Relaxed structures from a DFT study of an adlayer of chd on Rh(211)

They can include metastable forms and reference structures, such as a clean host or a free molecule. Learned potentials proposed many of the starting structures, and made any amorphous part.

A slab (C12H16Rh120), relaxed in rev-vdW-DF2 with the first 60 atoms held:
148
Lattice="13.4753 0 0 -2.6951 13.2031 0 0 0 27.5" pbc="T T F"
Rh 6.738 0 6
Rh -0.27 1.32 6
Rh 6.199 2.641 6
Rh -0.808 3.961 6
Rh 5.66 5.281 6
Rh -1.347 6.601 6
Rh 5.121 7.922 6
Rh -1.887 9.242 6
Rh 4.582 10.562 6
Rh -2.426 11.883 6
Rh 2.156 0.44 6.778
Rh 8.624 1.76 6.778
Rh 1.617 3.081 6.778
Rh 8.085 4.401 6.778
Rh 1.078 5.721 6.778
Rh 7.546 7.042 6.778
Rh 0.539 8.362 6.778
Rh 7.007 9.682 6.778
Rh 0 11.002 6.778
Rh 6.468 12.323 6.778
Rh 11.05 0.88 7.556
Rh 4.043 2.2 7.556
Rh 10.511 3.521 7.556
Rh 3.504 4.841 7.556
Rh 9.972 6.161 7.556
Rh 2.965 7.482 7.556
Rh 9.433 8.802 7.556
Rh 2.426 10.122 7.556
Rh 8.894 11.443 7.556
Rh 1.887 12.763 7.556
Rh 0 0 8.334
Rh 6.468 1.32 8.334
Rh -0.539 2.641 8.334
Rh 5.929 3.961 8.334
Rh -1.078 5.281 8.334
Rh 5.39 6.601 8.334
Rh -1.617 7.922 8.334
Rh 4.851 9.242 8.334
Rh -2.156 10.562 8.334
Rh 4.312 11.883 8.334
Rh 8.894 0.44 9.112
Rh 1.887 1.76 9.112
Rh 8.355 3.081 9.112
Rh 1.347 4.401 9.112
Rh 7.816 5.721 9.112
Rh 0.808 7.042 9.112
Rh 7.277 8.362 9.112
Rh 0.27 9.682 9.112
Rh 6.738 11.002 9.112
Rh -0.269 12.323 9.112
Rh 4.312 0.88 9.89
Rh 10.78 2.2 9.89
Rh 3.773 3.521 9.89
Rh 10.241 4.841 9.89
Rh 3.234 6.161 9.89
Rh 9.702 7.482 9.89
Rh 2.695 8.802 9.89
Rh 9.163 10.122 9.89
Rh 2.156 11.443 9.89
Rh 8.624 12.763 9.89
Rh 13.185 1.317 10.652
Rh 6.177 2.637 10.652
Rh 12.646 3.954 10.653
Rh 5.639 5.276 10.654
Rh 12.107 6.597 10.657
Rh 5.1 7.915 10.653
Rh 11.566 9.241 10.653
Rh 4.561 10.56 10.657
Rh 11.028 11.88 10.653
Rh 4.02 13.201 10.653
Rh 2.127 0.43 11.395
Rh 8.594 1.758 11.396
Rh 1.588 3.075 11.394
Rh 8.056 4.397 11.4
Rh 1.053 5.721 11.393
Rh 7.519 7.031 11.399
Rh 0.517 8.362 11.395
Rh 6.986 9.673 11.391
Rh -0.027 10.993 11.398
Rh 6.444 12.318 11.391
Rh 11.047 0.893 12.182
Rh 4.042 2.188 12.181
Rh 10.505 3.546 12.203
Rh 3.497 4.853 12.18
Rh 9.976 6.163 12.211
Rh 2.96 7.507 12.207
Rh 9.434 8.776 12.205
Rh 2.434 10.124 12.211
Rh 8.897 11.431 12.181
Rh 1.89 12.741 12.203
Rh 13.47 0.006 13.034
Rh 6.471 1.317 13.032
Rh -0.537 2.648 13.035
Rh 5.921 3.957 13.037
Rh -1.069 5.283 13.021
Rh 5.386 6.609 13.038
Rh -1.611 7.924 13.011
Rh 4.861 9.248 13.007
Rh 11.316 10.569 13.036
Rh 4.321 11.889 13.023
Rh 8.884 0.434 13.694
Rh 1.87 1.763 13.692
Rh 8.334 3.065 13.695
Rh 1.335 4.4 13.694
Rh 7.769 5.711 13.687
Rh 0.797 7.033 13.699
Rh 7.257 8.367 13.695
Rh 0.231 9.677 13.686
Rh 6.731 11.004 13.694
Rh -0.297 12.331 13.694
Rh 4.249 0.887 14.41
Rh 10.727 2.171 14.41
Rh 3.711 3.51 14.41
Rh 3.18 6.132 14.414
Rh 9.103 10.126 14.412
Rh 8.566 12.751 14.412
Rh 10.194 4.807 14.49
Rh 9.648 7.487 14.493
Rh 2.662 8.78 14.493
Rh 2.093 11.457 14.492
H 5.113 10.052 15.624
H -1.085 7.41 15.668
H -0.541 5.282 16.433
C 10.842 4.782 16.539
C 9.523 5.313 16.5
C 9.316 6.758 16.532
C 10.419 7.65 16.506
C 3.464 8.966 16.497
C 2.087 9.308 16.534
C 1.666 10.706 16.495
C 2.637 11.744 16.549
H 4.747 12.181 16.501
C 11.849 7.163 16.607
C 4.553 10.016 16.583
H 8.663 4.672 16.711
H 0.613 10.925 16.694
H 10.95 3.733 16.839
H 8.325 7.125 16.814
H 3.743 7.957 16.816
H 1.347 8.558 16.829
H 10.241 8.682 16.829
C 12.013 5.66 16.908
C 4.063 11.433 16.934
H 2.289 12.738 16.853
H 5.299 9.688 17.328
H -1.116 7.751 17.391
H 12.158 5.526 17.999
H 4.117 11.57 18.033

A slab (C18H24Rh120), relaxed in rev-vdW-DF2 with the first 60 atoms held:
162
Lattice="13.4753 0 0 -2.6951 13.2031 0 0 0 27.5" pbc="T T F"
Rh 6.738 0 6
Rh -0.27 1.32 6
Rh 6.199 2.641 6
Rh -0.808 3.961 6
Rh 5.66 5.281 6
Rh -1.347 6.601 6
Rh 5.121 7.922 6
Rh -1.887 9.242 6
Rh 4.582 10.562 6
Rh -2.426 11.883 6
Rh 2.156 0.44 6.778
Rh 8.624 1.76 6.778
Rh 1.617 3.081 6.778
Rh 8.085 4.401 6.778
Rh 1.078 5.721 6.778
Rh 7.546 7.042 6.778
Rh 0.539 8.362 6.778
Rh 7.007 9.682 6.778
Rh 0 11.002 6.778
Rh 6.468 12.323 6.778
Rh 11.05 0.88 7.556
Rh 4.043 2.2 7.556
Rh 10.511 3.521 7.556
Rh 3.504 4.841 7.556
Rh 9.972 6.161 7.556
Rh 2.965 7.482 7.556
Rh 9.433 8.802 7.556
Rh 2.426 10.122 7.556
Rh 8.894 11.443 7.556
Rh 1.887 12.763 7.556
Rh 0 0 8.334
Rh 6.468 1.32 8.334
Rh -0.539 2.641 8.334
Rh 5.929 3.961 8.334
Rh -1.078 5.281 8.334
Rh 5.39 6.601 8.334
Rh -1.617 7.922 8.334
Rh 4.851 9.242 8.334
Rh -2.156 10.562 8.334
Rh 4.312 11.883 8.334
Rh 8.894 0.44 9.112
Rh 1.887 1.76 9.112
Rh 8.355 3.081 9.112
Rh 1.347 4.401 9.112
Rh 7.816 5.721 9.112
Rh 0.808 7.042 9.112
Rh 7.277 8.362 9.112
Rh 0.27 9.682 9.112
Rh 6.738 11.002 9.112
Rh -0.269 12.323 9.112
Rh 4.312 0.88 9.89
Rh 10.78 2.2 9.89
Rh 3.773 3.521 9.89
Rh 10.241 4.841 9.89
Rh 3.234 6.161 9.89
Rh 9.702 7.482 9.89
Rh 2.695 8.802 9.89
Rh 9.163 10.122 9.89
Rh 2.156 11.443 9.89
Rh 8.624 12.763 9.89
Rh 12.108 6.596 10.65
Rh 11.568 9.237 10.65
Rh 13.186 1.32 10.651
Rh 6.172 2.638 10.656
Rh 12.648 3.959 10.653
Rh 5.637 5.276 10.655
Rh 5.1 7.919 10.65
Rh 4.56 10.556 10.652
Rh 11.03 11.879 10.656
Rh 4.019 13.199 10.657
Rh 2.141 0.442 11.4
Rh 8.602 1.752 11.392
Rh 1.597 3.072 11.405
Rh 8.062 4.395 11.391
Rh 1.055 5.71 11.401
Rh 7.521 7.04 11.393
Rh 0.508 8.355 11.396
Rh 6.979 9.681 11.399
Rh -0.022 11.006 11.395
Rh 6.446 12.315 11.398
Rh 11.057 0.857 12.207
Rh 10.517 3.509 12.18
Rh 3.507 4.831 12.207
Rh 9.969 6.175 12.18
Rh 2.964 7.476 12.197
Rh 9.427 8.828 12.202
Rh 2.417 10.127 12.196
Rh 8.896 11.447 12.211
Rh 1.893 12.772 12.217
Rh 4.047 2.197 12.262
Rh 0.002 0.009 13.005
Rh 6.48 1.336 13.007
Rh -0.538 2.644 13.034
Rh 5.945 3.97 13.027
Rh 12.388 5.288 13.037
Rh 5.404 6.6 13.011
Rh 11.847 7.93 13.027
Rh 4.854 9.241 13.03
Rh -2.157 10.563 13.019
Rh 4.315 11.887 13.014
Rh 8.878 0.449 13.701
Rh 1.868 1.752 13.705
Rh 8.352 3.086 13.694
Rh 1.318 4.405 13.693
Rh 7.809 5.718 13.694
Rh 0.771 7.049 13.687
Rh 7.258 8.349 13.695
Rh 0.233 9.673 13.689
Rh 6.694 10.998 13.69
Rh -0.31 12.318 13.69
Rh 10.723 2.207 14.414
Rh 10.187 4.831 14.411
Rh 9.648 7.453 14.411
Rh 2.621 8.795 14.393
Rh 4.305 0.852 14.513
Rh 3.715 3.531 14.505
Rh 3.201 6.194 14.467
Rh 9.108 10.086 14.496
Rh 2.102 11.39 14.479
Rh 8.59 12.773 14.496
H 7.144 0.433 15.557
H -2.107 12.545 15.629
H 1.067 4.137 15.831
C 4.129 5.828 16.374
H 5.06 6.402 16.386
H 4.886 11.52 16.424
C 6.632 0.271 16.532
C 5.239 0.865 16.48
C 4.22 4.379 16.459
C 9.718 10.027 16.55
H -1.647 10.423 16.477
C 8.425 10.617 16.5
C 2.763 11.186 16.509
C 1.482 11.807 16.504
C 8.28 12.069 16.539
C 9.423 12.911 16.491
C 4.073 0.058 16.554
C 3.044 3.585 16.575
C 2.874 6.47 16.581
C 10.831 12.357 16.583
H 5.207 3.952 16.662
H 7.536 10.012 16.702
H 0.585 11.222 16.722
H 11.992 0.748 16.808
H 5.163 1.894 16.833
C 1.681 4.219 16.77
H 2.897 7.536 16.84
H 2.799 10.127 16.794
H 7.313 12.48 16.843
H 3.124 0.482 16.895
H 9.778 8.976 16.857
C 10.92 10.858 16.93
C 3.993 11.977 16.884
H 3.152 2.574 16.972
H 0.768 6.179 16.967
C 1.731 5.694 17.192
H 7.229 0.847 17.26
H -2.092 12.941 17.342
H 1.104 3.632 17.505
H 11.038 10.747 18.026
H 4.114 11.865 17.981
H 1.861 5.746 18.293

A slab (C18H24Rh120), relaxed in rev-vdW-DF2 with the first 60 atoms held:
162
Lattice="13.4753 0 0 -2.6951 13.2031 0 0 0 27.5" pbc="T T F"
Rh 6.738 0 6
Rh -0.27 1.32 6
Rh 6.199 2.641 6
Rh -0.808 3.961 6
Rh 5.66 5.281 6
Rh -1.347 6.601 6
Rh 5.121 7.922 6
Rh -1.887 9.242 6
Rh 4.582 10.562 6
Rh -2.426 11.883 6
Rh 2.156 0.44 6.778
Rh 8.624 1.76 6.778
Rh 1.617 3.081 6.778
Rh 8.085 4.401 6.778
Rh 1.078 5.721 6.778
Rh 7.546 7.042 6.778
Rh 0.539 8.362 6.778
Rh 7.007 9.682 6.778
Rh 0 11.002 6.778
Rh 6.468 12.323 6.778
Rh 11.05 0.88 7.556
Rh 4.043 2.2 7.556
Rh 10.511 3.521 7.556
Rh 3.504 4.841 7.556
Rh 9.972 6.161 7.556
Rh 2.965 7.482 7.556
Rh 9.433 8.802 7.556
Rh 2.426 10.122 7.556
Rh 8.894 11.443 7.556
Rh 1.887 12.763 7.556
Rh 0 0 8.334
Rh 6.468 1.32 8.334
Rh -0.539 2.641 8.334
Rh 5.929 3.961 8.334
Rh -1.078 5.281 8.334
Rh 5.39 6.601 8.334
Rh -1.617 7.922 8.334
Rh 4.851 9.242 8.334
Rh -2.156 10.562 8.334
Rh 4.312 11.883 8.334
Rh 8.894 0.44 9.112
Rh 1.887 1.76 9.112
Rh 8.355 3.081 9.112
Rh 1.347 4.401 9.112
Rh 7.816 5.721 9.112
Rh 0.808 7.042 9.112
Rh 7.277 8.362 9.112
Rh 0.27 9.682 9.112
Rh 6.738 11.002 9.112
Rh -0.269 12.323 9.112
Rh 4.312 0.88 9.89
Rh 10.78 2.2 9.89
Rh 3.773 3.521 9.89
Rh 10.241 4.841 9.89
Rh 3.234 6.161 9.89
Rh 9.702 7.482 9.89
Rh 2.695 8.802 9.89
Rh 9.163 10.122 9.89
Rh 2.156 11.443 9.89
Rh 8.624 12.763 9.89
Rh 13.183 1.319 10.65
Rh 6.175 2.64 10.651
Rh 12.646 3.957 10.651
Rh 5.642 5.278 10.653
Rh 12.106 6.597 10.654
Rh 5.104 7.916 10.651
Rh 11.562 9.235 10.657
Rh 4.562 10.555 10.651
Rh 11.026 11.878 10.658
Rh 4.022 13.199 10.654
Rh 2.133 0.43 11.398
Rh 8.598 1.757 11.393
Rh 1.59 3.071 11.395
Rh 8.06 4.401 11.4
Rh 1.055 5.716 11.392
Rh 7.525 7.04 11.407
Rh 0.515 8.361 11.393
Rh 6.987 9.673 11.405
Rh -0.024 11 11.396
Rh 6.451 12.312 11.392
Rh 11.048 0.875 12.196
Rh 4.045 2.178 12.201
Rh 10.51 3.528 12.197
Rh 3.509 4.83 12.181
Rh 9.971 6.176 12.207
Rh 2.966 7.493 12.18
Rh 2.418 10.146 12.206
Rh 8.899 11.436 12.215
Rh 1.893 12.764 12.21
Rh 9.43 8.807 12.262
Rh 0.001 0.012 13.014
Rh 6.464 1.32 13.015
Rh -0.532 2.65 13.028
Rh 5.929 3.955 13.036
Rh -1.062 5.292 13.012
Rh 5.386 6.601 13.035
Rh -1.601 7.922 13.024
Rh 4.845 9.241 13.034
Rh -2.145 10.555 13.009
Rh 4.315 11.884 13.005
Rh 8.859 0.439 13.687
Rh 1.861 1.769 13.697
Rh 8.328 3.063 13.69
Rh 1.339 4.403 13.694
Rh 7.792 5.706 13.695
Rh 0.803 7.039 13.695
Rh 7.247 8.364 13.707
Rh 0.261 9.671 13.699
Rh 6.695 10.993 13.684
Rh -0.31 12.314 13.691
Rh 10.714 2.179 14.395
Rh 3.716 3.527 14.41
Rh 3.176 6.15 14.412
Rh 2.644 8.773 14.414
Rh 4.247 0.893 14.496
Rh 10.232 4.798 14.467
Rh 9.652 7.449 14.504
Rh 9.143 10.143 14.512
Rh 2.126 11.42 14.495
Rh 8.548 12.789 14.477
H -1.909 11.667 15.574
H 4.614 12.666 15.657
H 7.484 5.828 15.85
H 6.913 1.61 16.438
H 12.048 5.365 16.358
C 10.965 5.516 16.361
C 11.735 0.029 16.514
C 3.833 0.147 16.502
H 0.339 0.575 16.468
C 4.805 1.186 16.544
C 10.467 6.88 16.452
C 9.99 10.501 16.484
C 8.598 10.776 16.547
C 2.932 11.607 16.496
C 11.028 11.604 16.547
C 1.556 11.952 16.537
C 8.114 12.15 16.492
C 10.077 4.425 16.584
C 9.073 7.135 16.579
H 11.202 7.668 16.647
C 4.024 12.653 16.598
H 2.784 0.37 16.714
H 7.054 12.326 16.692
H 11.341 1.013 16.799
H 10.532 3.46 16.843
C 8.082 6.006 16.785
H 10.329 9.528 16.841
H 3.21 10.597 16.812
H 0.816 11.202 16.831
C 6.236 0.88 16.914
H 4.459 2.181 16.851
H 7.893 10.009 16.881
C 10.477 12.995 16.908
H 8.038 3.847 17.002
H 8.768 8.104 16.977
C 8.727 4.681 17.212
H -1.676 11.311 17.282
H 4.735 12.329 17.379
H 7.321 6.315 17.522
H 6.314 1.054 18.007
H 10.529 13.132 18.008
H 8.879 4.695 18.311

A slab (C18H24Rh120), relaxed in rev-vdW-DF2 with the first 60 atoms held:
162
Lattice="13.4753 0 0 -2.6951 13.2031 0 0 0 27.5" pbc="T T F"
Rh 6.738 0 6
Rh -0.27 1.32 6
Rh 6.199 2.641 6
Rh -0.808 3.961 6
Rh 5.66 5.281 6
Rh -1.347 6.601 6
Rh 5.121 7.922 6
Rh -1.887 9.242 6
Rh 4.582 10.562 6
Rh -2.426 11.883 6
Rh 2.156 0.44 6.778
Rh 8.624 1.76 6.778
Rh 1.617 3.081 6.778
Rh 8.085 4.401 6.778
Rh 1.078 5.721 6.778
Rh 7.546 7.042 6.778
Rh 0.539 8.362 6.778
Rh 7.007 9.682 6.778
Rh 0 11.002 6.778
Rh 6.468 12.323 6.778
Rh 11.05 0.88 7.556
Rh 4.043 2.2 7.556
Rh 10.511 3.521 7.556
Rh 3.504 4.841 7.556
Rh 9.972 6.161 7.556
Rh 2.965 7.482 7.556
Rh 9.433 8.802 7.556
Rh 2.426 10.122 7.556
Rh 8.894 11.443 7.556
Rh 1.887 12.763 7.556
Rh 0 0 8.334
Rh 6.468 1.32 8.334
Rh -0.539 2.641 8.334
Rh 5.929 3.961 8.334
Rh -1.078 5.281 8.334
Rh 5.39 6.601 8.334
Rh -1.617 7.922 8.334
Rh 4.851 9.242 8.334
Rh -2.156 10.562 8.334
Rh 4.312 11.883 8.334
Rh 8.894 0.44 9.112
Rh 1.887 1.76 9.112
Rh 8.355 3.081 9.112
Rh 1.347 4.401 9.112
Rh 7.816 5.721 9.112
Rh 0.808 7.042 9.112
Rh 7.277 8.362 9.112
Rh 0.27 9.682 9.112
Rh 6.738 11.002 9.112
Rh -0.269 12.323 9.112
Rh 4.312 0.88 9.89
Rh 10.78 2.2 9.89
Rh 3.773 3.521 9.89
Rh 10.241 4.841 9.89
Rh 3.234 6.161 9.89
Rh 9.702 7.482 9.89
Rh 2.695 8.802 9.89
Rh 9.163 10.122 9.89
Rh 2.156 11.443 9.89
Rh 8.624 12.763 9.89
Rh 12.107 6.595 10.649
Rh 11.568 9.237 10.649
Rh 13.186 1.321 10.652
Rh 6.171 2.638 10.657
Rh 12.649 3.959 10.653
Rh 5.637 5.276 10.655
Rh 5.1 7.919 10.65
Rh 4.56 10.556 10.651
Rh 11.029 11.881 10.656
Rh 4.019 13.2 10.657
Rh 2.139 0.441 11.403
Rh 8.601 1.753 11.391
Rh 1.598 3.072 11.406
Rh 8.061 4.396 11.391
Rh 1.055 5.709 11.401
Rh 7.521 7.042 11.395
Rh 0.508 8.353 11.395
Rh 6.979 9.681 11.4
Rh -0.02 11.005 11.392
Rh 6.446 12.316 11.398
Rh 11.056 0.86 12.201
Rh 10.516 3.509 12.18
Rh 3.508 4.831 12.207
Rh 9.969 6.175 12.179
Rh 2.964 7.476 12.197
Rh 9.426 8.831 12.207
Rh 2.417 10.127 12.194
Rh 8.895 11.447 12.211
Rh 1.893 12.772 12.217
Rh 4.045 2.196 12.263
Rh -0.001 0.008 13.018
Rh 6.479 1.337 13.007
Rh -0.536 2.643 13.033
Rh 5.945 3.971 13.027
Rh 12.388 5.288 13.038
Rh 5.405 6.601 13.01
Rh 11.845 7.927 13.028
Rh 4.855 9.241 13.031
Rh -2.154 10.562 13.006
Rh 4.315 11.887 13.014
Rh 8.873 0.452 13.698
Rh 1.865 1.748 13.71
Rh 8.35 3.089 13.693
Rh 1.319 4.405 13.694
Rh 7.809 5.721 13.695
Rh 0.771 7.047 13.687
Rh 7.262 8.354 13.7
Rh 0.236 9.669 13.684
Rh 6.694 10.997 13.69
Rh -0.31 12.315 13.688
Rh 10.723 2.211 14.411
Rh 10.186 4.834 14.411
Rh 9.647 7.456 14.414
Rh 2.623 8.793 14.393
Rh 4.302 0.85 14.515
Rh 3.715 3.53 14.505
Rh 3.204 6.194 14.467
Rh 9.127 10.104 14.498
Rh 2.1 11.387 14.476
Rh 8.566 12.78 14.493
H 7.131 0.404 15.563
H -1.857 11.326 15.645
H 1.074 4.149 15.839
H 0.475 0.282 16.42
C 4.145 5.823 16.369
H 5.079 6.392 16.374
C 6.618 0.25 16.539
C 5.228 0.853 16.485
C 4.229 4.374 16.457
C 9.928 10.294 16.499
C 8.556 10.658 16.54
C 2.74 11.172 16.511
H 4.863 11.493 16.452
C 1.461 11.799 16.496
C 8.158 12.062 16.505
C 9.144 13.087 16.535
C 4.059 0.05 16.552
C 3.049 3.586 16.577
C 2.894 6.472 16.583
C 11.034 11.325 16.591
H 5.214 3.942 16.657
H 0.56 11.216 16.7
H 7.114 12.3 16.725
H 11.51 0.886 16.837
H 5.157 1.881 16.843
C 1.69 4.228 16.776
H 2.926 7.537 16.842
H 10.193 9.282 16.822
H 7.805 9.92 16.835
H 2.768 10.112 16.794
H 3.11 0.477 16.893
C 3.968 11.958 16.899
C 10.573 12.763 16.903
H 3.153 2.575 16.975
H 0.789 6.193 16.977
C 1.75 5.702 17.199
H 7.22 0.826 17.265
H -1.729 10.995 17.369
H 1.112 3.644 17.514
H 4.076 11.851 17.998
H 10.656 12.94 17.994
H 1.883 5.753 18.299

A slab (C18H24Rh120), relaxed in rev-vdW-DF2 with the first 60 atoms held:
162
Lattice="13.4753 0 0 -2.6951 13.2031 0 0 0 27.5" pbc="T T F"
Rh 6.738 0 6
Rh -0.27 1.32 6
Rh 6.199 2.641 6
Rh -0.808 3.961 6
Rh 5.66 5.281 6
Rh -1.347 6.601 6
Rh 5.121 7.922 6
Rh -1.887 9.242 6
Rh 4.582 10.562 6
Rh -2.426 11.883 6
Rh 2.156 0.44 6.778
Rh 8.624 1.76 6.778
Rh 1.617 3.081 6.778
Rh 8.085 4.401 6.778
Rh 1.078 5.721 6.778
Rh 7.546 7.042 6.778
Rh 0.539 8.362 6.778
Rh 7.007 9.682 6.778
Rh 0 11.002 6.778
Rh 6.468 12.323 6.778
Rh 11.05 0.88 7.556
Rh 4.043 2.2 7.556
Rh 10.511 3.521 7.556
Rh 3.504 4.841 7.556
Rh 9.972 6.161 7.556
Rh 2.965 7.482 7.556
Rh 9.433 8.802 7.556
Rh 2.426 10.122 7.556
Rh 8.894 11.443 7.556
Rh 1.887 12.763 7.556
Rh 0 0 8.334
Rh 6.468 1.32 8.334
Rh -0.539 2.641 8.334
Rh 5.929 3.961 8.334
Rh -1.078 5.281 8.334
Rh 5.39 6.601 8.334
Rh -1.617 7.922 8.334
Rh 4.851 9.242 8.334
Rh -2.156 10.562 8.334
Rh 4.312 11.883 8.334
Rh 8.894 0.44 9.112
Rh 1.887 1.76 9.112
Rh 8.355 3.081 9.112
Rh 1.347 4.401 9.112
Rh 7.816 5.721 9.112
Rh 0.808 7.042 9.112
Rh 7.277 8.362 9.112
Rh 0.27 9.682 9.112
Rh 6.738 11.002 9.112
Rh -0.269 12.323 9.112
Rh 4.312 0.88 9.89
Rh 10.78 2.2 9.89
Rh 3.773 3.521 9.89
Rh 10.241 4.841 9.89
Rh 3.234 6.161 9.89
Rh 9.702 7.482 9.89
Rh 2.695 8.802 9.89
Rh 9.163 10.122 9.89
Rh 2.156 11.443 9.89
Rh 8.624 12.763 9.89
Rh 13.183 1.319 10.65
Rh 6.176 2.639 10.65
Rh 4.021 13.2 10.648
Rh 12.646 3.955 10.651
Rh 5.643 5.277 10.653
Rh 12.106 6.597 10.655
Rh 5.104 7.915 10.652
Rh 11.562 9.235 10.659
Rh 4.562 10.557 10.656
Rh 11.026 11.878 10.657
Rh 2.133 0.429 11.394
Rh 8.593 1.755 11.395
Rh 1.589 3.073 11.394
Rh 8.059 4.401 11.4
Rh 1.054 5.718 11.393
Rh 7.526 7.042 11.406
Rh 0.516 8.36 11.396
Rh 6.991 9.675 11.404
Rh -0.022 10.992 11.396
Rh 6.452 12.313 11.392
Rh 11.05 0.874 12.196
Rh 4.043 2.188 12.179
Rh 10.509 3.528 12.196
Rh 3.504 4.855 12.181
Rh 9.97 6.175 12.207
Rh 2.963 7.503 12.201
Rh 2.43 10.122 12.209
Rh 8.903 11.437 12.217
Rh 1.892 12.736 12.208
Rh 9.428 8.807 12.263
Rh 0.008 0.01 13.013
Rh 6.458 1.317 13.028
Rh -0.53 2.646 13.03
Rh 5.921 3.956 13.037
Rh -1.065 5.287 13.01
Rh 5.392 6.606 13.033
Rh -1.606 7.918 13.027
Rh 4.85 9.24 13.02
Rh -2.148 10.565 13.011
Rh 4.316 11.891 13.004
Rh 8.86 0.442 13.685
Rh 1.875 1.759 13.696
Rh 8.324 3.062 13.687
Rh 1.34 4.394 13.694
Rh 7.789 5.706 13.693
Rh 0.794 7.025 13.695
Rh 7.248 8.367 13.709
Rh 0.235 9.675 13.687
Rh 6.696 10.998 13.69
Rh -0.283 12.326 13.701
Rh 4.252 0.885 14.415
Rh 10.714 2.18 14.393
Rh 3.717 3.505 14.411
Rh 3.183 6.129 14.411
Rh 10.226 4.799 14.467
Rh 9.646 7.448 14.505
Rh 2.638 8.758 14.496
Rh 9.137 10.142 14.517
Rh 2.132 11.449 14.496
Rh 8.558 12.792 14.477
H 4.918 11.126 15.619
H -1.891 11.607 15.585
H 7.456 5.826 15.83
H 12.022 5.355 16.379
C 10.939 5.508 16.371
C 11.781 0.03 16.509
H 0.402 0.528 16.457
C 10.441 6.872 16.459
H 5.344 9.018 16.522
C 1.94 9.286 16.494
C 9.976 10.484 16.494
C 1.826 10.742 16.536
C 2.987 11.557 16.487
C 8.135 12.173 16.497
C 10.047 4.417 16.581
C 9.045 7.128 16.574
C 3.22 8.667 16.554
C 8.59 10.789 16.553
C 4.38 10.969 16.58
C 11.039 11.563 16.554
H 11.173 7.659 16.667
H 1.037 8.7 16.685
H 7.082 12.376 16.704
H 11.41 1.025 16.787
H 10.499 3.451 16.84
C 8.052 5.999 16.769
H 0.868 11.172 16.842
H 2.887 12.6 16.803
H 3.251 7.614 16.861
C 4.434 9.474 16.95
H 10.291 9.505 16.857
H 7.87 10.036 16.887
C 10.519 12.969 16.901
H 8.003 3.838 16.968
H 8.737 8.097 16.971
C 8.69 4.669 17.193
H -1.676 11.26 17.295
H 4.951 11.549 17.327
H 7.287 6.305 17.504
H 10.572 13.115 17.999
H 4.525 9.377 18.051
H 8.829 4.675 18.293
